Relaxed structures: P21/m TaSe3(10-1) on C2/m As2Te3(100)

3 cells of TaSe3(10-1) on 3 of As2Te3(100), with [010] along [001]; the film is strained by −1.2% and −5.0% in the plane and +2.6% along its normal. The learned potential PET-MAD placed the film on the substrate, for up to three pairs of terminations. DFT then relaxed up to 6 Å on each side of the interface, with the rest of the substrate held and the rest of the film rigid, and the same atoms of each slab alone.

The interface (48 As, 72 Se, 24 Ta and 72 Te atoms), relaxed in r2SCAN+rVV10:
216
Lattice="0 10.0225 0 -12.0649 0 0 0 0 60.48" pbc="T T F"
Te -10.056 5.13 7.186
Te -6.034 5.13 7.186
Te -2.013 5.13 7.186
As -8.044 6.503 8.385
As -4.022 6.503 8.385
As -0.001 6.503 8.385
Te -8.052 1.828 8.599
Te -4.03 1.828 8.599
Te -0.009 1.828 8.599
As -10.063 3.485 9.725
As -6.042 3.485 9.725
As -2.02 3.485 9.725
Te -10.061 8.779 10.033
Te -6.039 8.779 10.033
Te -2.018 8.779 10.033
Te -8.046 5.363 10.75
Te -4.024 5.363 10.75
Te -0.003 5.363 10.75
As -8.053 0.605 11.061
As -4.031 0.605 11.061
As -0.009 0.605 11.061
Te -10.061 2.265 12.18
Te -6.039 2.265 12.18
Te -2.018 2.265 12.18
As -10.054 7.554 12.356
As -6.032 7.554 12.356
As -2.011 7.554 12.356
Te -8.043 8.959 13.563
Te -4.022 8.959 13.563
Te 0 8.959 13.563
Te -8.043 4.615 14.555
Te -4.022 4.615 14.555
Te 0 4.615 14.555
As -10.054 6.02 15.762
As -6.032 6.02 15.762
As -2.011 6.02 15.762
Te -10.054 1.298 15.937
Te -6.032 1.298 15.937
Te -2.011 1.298 15.937
As -8.043 2.949 17.046
As -4.022 2.949 17.046
As 0 2.949 17.046
Te -8.043 8.182 17.316
Te -4.022 8.182 17.316
Te 0 8.182 17.316
Te -10.054 4.8 18.104
Te -6.032 4.8 18.104
Te -2.011 4.8 18.104
As -10.054 0.011 18.374
As -6.032 0.011 18.374
As -2.011 0.011 18.374
Te -8.043 1.662 19.483
Te -4.022 1.662 19.483
Te 0 1.662 19.483
As -8.043 6.962 19.659
As -4.022 6.962 19.659
As 0 6.962 19.659
Te -10.054 8.367 20.866
Te -6.032 8.367 20.866
Te -2.011 8.367 20.866
Te -10.054 4.023 21.857
Te -6.032 4.023 21.857
Te -2.011 4.023 21.857
As -8.043 5.428 23.064
As -4.022 5.428 23.064
As 0 5.428 23.064
Te -8.043 0.706 23.24
Te -4.022 0.706 23.24
Te 0 0.706 23.24
As -10.054 2.357 24.349
As -6.032 2.357 24.349
As -2.011 2.357 24.349
Te -10.054 7.59 24.619
Te -6.032 7.59 24.619
Te -2.011 7.59 24.619
Te -8.043 4.208 25.407
Te -4.022 4.208 25.407
Te 0 4.208 25.407
As -8.043 9.442 25.676
As -4.022 9.442 25.676
As 0 9.442 25.676
Te -10.054 1.07 26.786
Te -6.032 1.07 26.786
Te -2.011 1.07 26.786
As -10.054 6.37 26.961
As -6.032 6.37 26.961
As -2.011 6.37 26.961
Te -8.043 7.775 28.168
Te -4.022 7.775 28.168
Te 0 7.775 28.168
Te -8.043 3.431 29.16
Te -4.022 3.431 29.16
Te 0 3.431 29.16
Te -2.01 0.179 30.448
As -10.059 4.825 30.393
As -6.032 4.819 30.393
As -2.009 4.827 30.386
Te -10.053 0.124 30.532
Te -6.039 0.123 30.535
As -4.016 1.744 31.632
As -0.01 1.751 31.637
As -8.043 1.763 31.651
Te -12.04 7.019 31.827
Te -8.047 7.025 31.907
Te -4.051 7.019 31.863
Te -10.055 3.59 32.719
Te -6.033 3.59 32.722
Te -2.016 3.597 32.716
As -2.011 8.864 32.907
As -10.053 8.873 32.983
As -6.044 8.872 32.991
Te -8.049 0.481 34.1
Te -3.995 0.456 34.086
Te -0.027 0.461 34.09
As -12.045 5.794 34.152
As -8.048 5.825 34.25
As -4.041 5.832 34.202
Te -1.981 7.264 35.253
Te -10.079 7.197 35.433
Te -6.053 7.221 35.453
Se -3.604 2.134 37.822
Se -3.62 5.477 37.864
Se -3.632 8.807 37.859
Se -1.021 2.139 38.26
Se -1.004 5.484 38.306
Se -0.996 8.817 38.315
Se -10.578 2.146 38.996
Se -10.579 5.485 39.003
Se -10.579 8.829 38.998
Ta -2.605 0.468 39.532
Ta -2.602 3.805 39.537
Ta -2.608 7.148 39.556
Se -5.3 0.463 39.947
Se -5.298 3.801 39.949
Se -7.932 5.482 40.044
Se -5.302 7.142 39.955
Se -7.937 8.822 40.036
Se -7.924 2.141 40.058
Ta -9.764 0.479 40.846
Ta -9.762 3.813 40.847
Ta -9.765 7.155 40.849
Se -0.438 0.481 41.212
Se -0.436 3.816 41.213
Se -0.436 7.159 41.218
Se -3.093 2.131 41.516
Se -3.094 5.468 41.526
Se -3.095 8.821 41.526
Ta -5.838 2.129 41.907
Ta -5.841 5.469 41.907
Ta -5.842 8.812 41.905
Se -7.676 0.464 42.719
Se -7.675 3.806 42.721
Se -7.676 7.147 42.72
Se -10.309 2.146 42.792
Se -10.308 5.485 42.791
Se -10.309 8.829 42.789
Ta -0.922 2.148 43.188
Ta -0.922 5.489 43.188
Ta -0.922 8.83 43.188
Se -5.006 0.445 43.736
Se -5.006 3.786 43.736
Se -5.006 7.127 43.736
Se -2.485 0.451 44.468
Se -2.485 3.792 44.468
Se -2.485 7.133 44.468
Se -12.022 0.513 44.917
Se -12.022 3.854 44.917
Se -12.022 7.194 44.917
Se -9.048 2.086 46.186
Se -9.048 5.426 46.186
Se -9.048 8.767 46.186
Se -6.538 2.145 46.641
Se -6.538 5.486 46.641
Se -6.538 8.827 46.641
Se -4.003 2.143 47.374
Se -4.003 5.484 47.374
Se -4.003 8.825 47.374
Ta -8.095 0.451 47.927
Ta -8.095 3.792 47.927
Ta -8.095 7.133 47.927
Se -10.778 0.448 48.336
Se -10.778 3.788 48.336
Se -10.778 7.129 48.336
Se -1.345 2.127 48.393
Se -1.345 5.468 48.393
Se -1.345 8.809 48.393
Ta -3.185 0.464 49.195
Ta -3.185 3.805 49.195
Ta -3.185 7.146 49.195
Se -5.923 0.463 49.586
Se -5.923 3.804 49.586
Se -5.923 7.145 49.586
Se -8.58 2.122 49.897
Se -8.58 5.463 49.897
Se -8.58 8.803 49.897
Ta -11.322 2.121 50.279
Ta -11.322 5.462 50.279
Ta -11.322 8.803 50.279
Se -1.096 0.454 51.068
Se -3.725 2.134 51.15
Se -1.096 3.795 51.068
Se -3.725 5.475 51.15
Se -1.096 7.135 51.068
Se -3.725 8.816 51.15
Ta -6.416 2.133 51.559
Ta -6.416 5.474 51.559
Ta -6.416 8.815 51.559
Se -10.515 0.448 52.113
Se -10.515 3.789 52.113
Se -10.515 7.13 52.113
Se -7.996 0.459 52.842
Se -7.996 3.8 52.842
Se -7.996 7.14 52.842
Se -5.438 0.463 53.284
Se -5.438 3.804 53.284
Se -5.438 7.145 53.284

The strained slab of P21/m TaSe3(10-1) alone (72 Se and 24 Ta atoms), relaxed in r2SCAN+rVV10:
96
Lattice="0 10.0225 0 -12.0649 0 0 0 0 28.8" pbc="T T F"
Se -3.624 2.137 6.682
Se -3.624 5.477 6.682
Se -3.623 8.819 6.682
Se -1.041 2.142 7.128
Se -1.042 5.483 7.127
Se -1.042 8.824 7.128
Se -10.6 2.149 7.855
Se -10.6 5.49 7.856
Se -10.6 8.831 7.856
Ta -2.627 0.47 8.383
Ta -2.627 3.811 8.383
Ta -2.627 7.151 8.383
Se -5.315 0.465 8.795
Se -5.315 3.806 8.795
Se -5.315 7.147 8.794
Se -7.945 2.145 8.917
Se -7.944 5.486 8.917
Se -7.944 8.827 8.917
Ta -9.783 0.478 9.696
Ta -9.783 3.819 9.696
Ta -9.782 7.16 9.697
Se -0.458 0.481 10.062
Se -0.458 3.822 10.062
Se -0.458 7.163 10.062
Se -3.111 2.136 10.368
Se -3.111 5.476 10.368
Se -3.111 8.817 10.368
Ta -5.855 2.133 10.753
Ta -5.855 5.474 10.753
Ta -5.855 8.814 10.753
Se -7.687 0.468 11.577
Se -10.326 2.15 11.645
Se -7.687 3.809 11.577
Se -10.326 5.491 11.645
Se -7.687 7.15 11.577
Se -10.326 8.832 11.645
Ta -0.939 2.152 12.037
Ta -0.939 5.492 12.037
Ta -0.939 8.833 12.037
Se -5.024 0.449 12.586
Se -5.024 3.789 12.586
Se -5.024 7.13 12.586
Se -2.502 0.455 13.317
Se -2.502 3.796 13.317
Se -2.502 7.137 13.317
Se -12.04 0.516 13.767
Se -12.04 3.857 13.767
Se -12.04 7.198 13.767
Se -9.065 2.089 15.035
Se -9.065 5.43 15.035
Se -9.065 8.771 15.035
Se -6.556 2.149 15.49
Se -6.556 5.489 15.49
Se -6.556 8.83 15.49
Se -4.021 2.147 16.223
Se -4.021 5.488 16.223
Se -4.021 8.829 16.223
Ta -8.112 0.455 16.776
Ta -8.112 3.795 16.776
Ta -8.112 7.136 16.776
Se -10.796 0.451 17.185
Se -1.362 2.131 17.242
Se -10.796 3.792 17.185
Se -1.362 5.472 17.242
Se -10.796 7.133 17.185
Se -1.362 8.812 17.242
Ta -3.202 0.468 18.044
Ta -3.202 3.809 18.044
Ta -3.202 7.149 18.044
Se -5.94 0.467 18.435
Se -5.94 3.808 18.435
Se -5.94 7.148 18.435
Se -8.598 2.125 18.746
Se -8.598 5.466 18.746
Se -8.598 8.807 18.746
Ta -11.339 2.125 19.129
Ta -11.339 5.466 19.129
Ta -11.339 8.807 19.129
Se -1.114 0.458 19.917
Se -1.114 3.798 19.917
Se -1.114 7.139 19.917
Se -3.742 2.138 19.999
Se -3.742 5.479 19.999
Se -3.742 8.819 19.999
Ta -6.434 2.137 20.408
Ta -6.434 5.477 20.408
Ta -6.434 8.818 20.408
Se -10.532 0.452 20.962
Se -10.532 3.792 20.962
Se -10.532 7.133 20.962
Se -8.013 0.462 21.691
Se -8.013 3.803 21.691
Se -8.013 7.144 21.691
Se -5.455 0.467 22.133
Se -5.455 3.808 22.133
Se -5.455 7.149 22.133
